Relaxed crystal structures

NiNb2O6 (P42/n), relaxed in r2SCAN+U:
{"group": "P4_2/n", "origin": 2, "cell": {"a": 6.711, "c": 9.118}, "sites": [["Ni", "4c", 0, 0, 0], ["Nb", "8g", 0.0203, 0.5277, 0.1685], ["O", "8g", -0.0017, 0.3095, 0.0011], ["O", "8g", 0.0019, 0.295, 0.6718], ["O", "8g", 0.0025, 0.6974, 0.6745]]}

NiNb2O6 (Pbcn), relaxed in r2SCAN+U:
{"group": "Pbcn", "cell": {"a": 4.651, "b": 16.988, "c": 5.086}, "sites": [["Nb", "4c", 0, 0.0526, 0.25], ["Ni", "4c", 0, 0.3874, 0.25], ["Nb", "4c", 0, 0.7181, 0.25], ["O", "8d", 0.2694, 0.1283, 0.4025], ["O", "8d", 0.2778, 0.4625, 0.4254], ["O", "8d", 0.2647, 0.7904, 0.4215]]}

NiTa2O6 (Pbcn), relaxed in r2SCANh:
{"group": "Pbcn", "cell": {"a": 4.634, "b": 16.94, "c": 5.075}, "sites": [["Ta", "4c", 0, 0.0522, 0.25], ["Ni", "4c", 0, 0.387, 0.25], ["Ta", "4c", 0, 0.7175, 0.25], ["O", "8d", 0.2687, 0.1283, 0.4017], ["O", "8d", 0.2777, 0.4626, 0.4246], ["O", "8d", 0.2651, 0.7903, 0.4226]]}

NiTa2O6 (Pbcn), relaxed in r2SCAN+U:
{"group": "Pbcn", "cell": {"a": 14.073, "b": 5.7, "c": 5.033}, "sites": [["Ni", "4c", 0, 0.1522, 0.25], ["Ta", "8d", 0.159, 0.3227, 0.7529], ["O", "8d", 0.0788, 0.1151, 0.9106], ["O", "8d", 0.0951, 0.3939, 0.4236], ["O", "8d", 0.2441, 0.3755, 0.0789]]}
